Relaxed point defects in Ca2NF (I41/amd)

Each is one defect in a periodic cell, named by the atoms that it adds and removes. Nearby atoms may have rearranged, and its site needn't be the most stable one. Unless it was free, the lattice is the bulk crystal's, which may come from another functional.

One interstitial H atom (Ca32F16HN16, charge +1), loosely relaxed in r2SCAN+rVV10:
65
Lattice="-9.7346 0 0 0 -9.7346 0 -4.8673 -4.8673 10.1798" pbc="T T T"
F -2.451 -7.324 0.015
N -4.887 -4.887 0.007
N -0.016 -4.888 0.012
N -4.892 -0.02 0.009
N -0.022 -0.017 0.017
F -7.321 -7.312 0.092
Ca -9.763 -7.324 0.201
Ca -4.876 -7.323 0.185
Ca -4.901 -2.451 0.196
Ca -9.753 -2.447 0.219
Ca -9.747 -9.741 2.389
Ca -4.894 -9.749 2.364
Ca -9.764 -4.872 2.365
Ca -4.875 -4.875 2.352
F -2.459 -9.746 2.549
F -2.456 -4.885 2.525
N -9.727 -7.309 2.593
Ca -7.299 -7.26 2.559
N -4.901 -7.31 2.558
F -7.317 -4.882 2.557
N -9.751 -2.445 2.567
N -4.891 -2.448 2.555
F -7.317 -9.723 2.654
Ca -2.465 -7.319 2.713
Ca -7.323 -2.452 2.748
Ca -2.453 -2.444 2.742
H -7.852 -7.93 4.485
Ca -9.886 -7.274 4.934
Ca -4.864 -7.322 4.897
Ca -9.766 -2.459 4.917
Ca -4.878 -2.469 4.907
F -4.906 -9.751 5.091
F -9.728 -9.722 5.07
N -7.34 -7.298 5.094
N -2.488 -7.313 5.083
F -9.77 -4.888 5.105
F -4.926 -4.913 5.108
N -7.322 -2.478 5.122
N -2.459 -2.449 5.093
Ca -7.287 -9.881 5.331
Ca -12.2 -9.757 5.281
Ca -12.218 -4.87 5.287
Ca -7.342 -4.853 5.289
Ca -12.197 -12.191 7.443
Ca -7.327 -12.223 7.501
Ca -7.336 -7.351 7.518
Ca -12.212 -7.326 7.456
N -12.194 -9.757 7.631
N -7.325 -9.772 7.636
F -9.76 -7.327 7.583
F -4.919 -7.327 7.574
N -12.201 -4.893 7.633
N -7.328 -4.933 7.622
F -9.762 -12.196 7.666
F -4.898 -12.197 7.664
Ca -9.763 -9.758 7.839
Ca -4.889 -9.766 7.841
Ca -9.77 -4.892 7.836
Ca -4.897 -4.89 7.836
Ca -7.318 -9.75 10.001
Ca -12.186 -9.732 9.985
Ca -12.194 -4.894 9.981
Ca -7.324 -4.9 10.001
F -7.325 -7.322 10.118
F -12.194 -7.314 10.176

One interstitial H atom (Ca32F16HN16, charge -1), loosely relaxed in r2SCAN+rVV10:
65
Lattice="-9.7346 0 0 0 -9.7346 0 -4.8673 -4.8673 10.1798" pbc="T T T"
N -9.726 -4.828 0.005
F -7.304 -2.417 0.013
N -4.853 -4.865 0.062
Ca -9.727 -7.269 0.154
Ca -4.851 -7.297 0.196
Ca -9.74 -2.42 0.177
Ca -4.869 -2.432 0.191
F -2.587 -9.834 2.067
Ca -9.718 -9.715 2.249
Ca -4.889 -9.745 2.284
Ca -4.826 -4.877 2.397
Ca -9.743 -4.85 2.362
F -7.303 -9.729 2.483
N -9.653 -7.211 2.456
N -9.72 -2.399 2.535
N -4.871 -2.434 2.549
N -4.836 -7.325 2.552
F -7.279 -4.851 2.587
F -2.417 -4.847 2.579
Ca -7.292 -7.294 2.73
Ca -7.298 -2.425 2.742
Ca -2.425 -2.376 2.736
Ca -2.375 -7.457 2.809
H -10.947 -9.109 3.826
Ca -9.794 -7.46 4.827
Ca -4.877 -7.295 4.903
Ca -9.742 -2.379 4.901
Ca -4.868 -2.426 4.898
N -7.298 -12.165 5.091
N -2.447 -12.135 5.101
N -7.332 -7.322 5.083
F -4.892 -4.851 5.053
F -9.753 -4.849 5.06
F -4.869 -9.728 5.151
N -2.515 -7.212 5.185
Ca -7.345 -4.874 5.241
Ca -12.161 -4.847 5.275
Ca -12.19 -9.715 5.387
Ca -7.283 -9.74 5.354
F -9.585 -9.837 5.571
Ca -7.301 -12.169 7.449
Ca -7.319 -7.298 7.441
Ca -12.165 -12.158 7.459
Ca -12.174 -7.273 7.49
F -4.868 -12.15 7.62
N -7.314 -4.866 7.576
N -12.175 -4.832 7.631
F -9.729 -12.165 7.676
N -12.163 -9.717 7.728
N -7.258 -9.73 7.701
F -9.735 -7.302 7.702
F -4.884 -7.29 7.668
Ca -4.859 -9.714 7.849
Ca -9.747 -4.866 7.788
Ca -4.875 -4.86 7.772
Ca -9.725 -9.73 7.881
Ca -7.31 -4.865 9.936
Ca -12.159 -9.724 10.046
Ca -7.286 -9.737 10.032
Ca -12.176 -4.847 9.967
F -7.3 -12.17 10.124
F -7.308 -7.3 10.146
N -9.777 -4.862 10.117
N -4.872 -4.845 10.089
F -12.154 -12.156 10.154

One interstitial H atom (Ca32F16HN16, atomic moments summing to 0.4 μB), loosely relaxed in r2SCAN+rVV10:
65
Lattice="-9.7346 0 0 0 -9.7346 0 -4.8673 -4.8673 10.1798" pbc="T T T"
N -4.904 -4.886 0.03
N -0.028 -4.864 0.021
F -7.333 -7.318 0.052
Ca -9.781 -7.304 0.18
Ca -4.895 -7.319 0.182
Ca -4.9 -2.456 0.202
Ca -9.752 -2.436 0.205
F -7.243 -9.828 2.117
Ca -4.9 -9.76 2.314
Ca -9.694 -9.721 2.346
Ca -9.771 -4.871 2.373
Ca -4.909 -4.885 2.377
F -2.454 -9.743 2.523
N -9.797 -7.262 2.523
Ca -7.343 -7.345 2.575
N -4.919 -7.331 2.553
F -7.34 -4.885 2.599
F -2.479 -4.874 2.553
N -9.76 -2.428 2.564
N -4.891 -2.449 2.555
Ca -2.46 -7.328 2.717
Ca -7.33 -2.427 2.738
Ca -2.452 -2.428 2.743
H -7.706 -7.99 4.566
Ca -9.816 -7.36 4.889
Ca -4.867 -7.325 4.885
Ca -4.888 -2.457 4.898
Ca -9.77 -2.435 4.917
F -4.9 -4.895 5.038
F -4.919 -9.748 5.145
N -2.473 -7.335 5.079
F -9.75 -4.894 5.078
N -7.322 -2.462 5.128
N -2.471 -2.457 5.094
N -7.294 -7.231 5.188
Ca -12.211 -9.766 5.319
Ca -12.188 -4.887 5.26
Ca -7.333 -4.848 5.283
Ca -7.317 -9.866 5.409
F -9.845 -9.803 5.415
Ca -12.201 -12.195 7.441
Ca -12.197 -7.323 7.443
Ca -7.327 -12.211 7.51
Ca -7.326 -7.321 7.542
F -9.76 -7.326 7.599
N -12.192 -4.893 7.599
N -7.318 -4.894 7.631
F -9.766 -12.194 7.671
F -4.899 -12.185 7.673
N -12.225 -9.757 7.668
N -7.336 -9.746 7.711
F -4.901 -7.322 7.655
Ca -9.778 -9.758 7.844
Ca -9.756 -4.894 7.81
Ca -4.888 -4.887 7.822
Ca -4.9 -9.749 7.862
Ca -12.202 -9.741 10.006
Ca -7.334 -9.745 10.045
Ca -12.185 -4.895 9.958
Ca -7.315 -4.885 10.001
N -9.726 -4.887 10.143
F -7.337 -12.181 10.175
F -12.19 -7.321 10.159
F -7.323 -7.311 10.164
N -4.89 -4.869 10.15
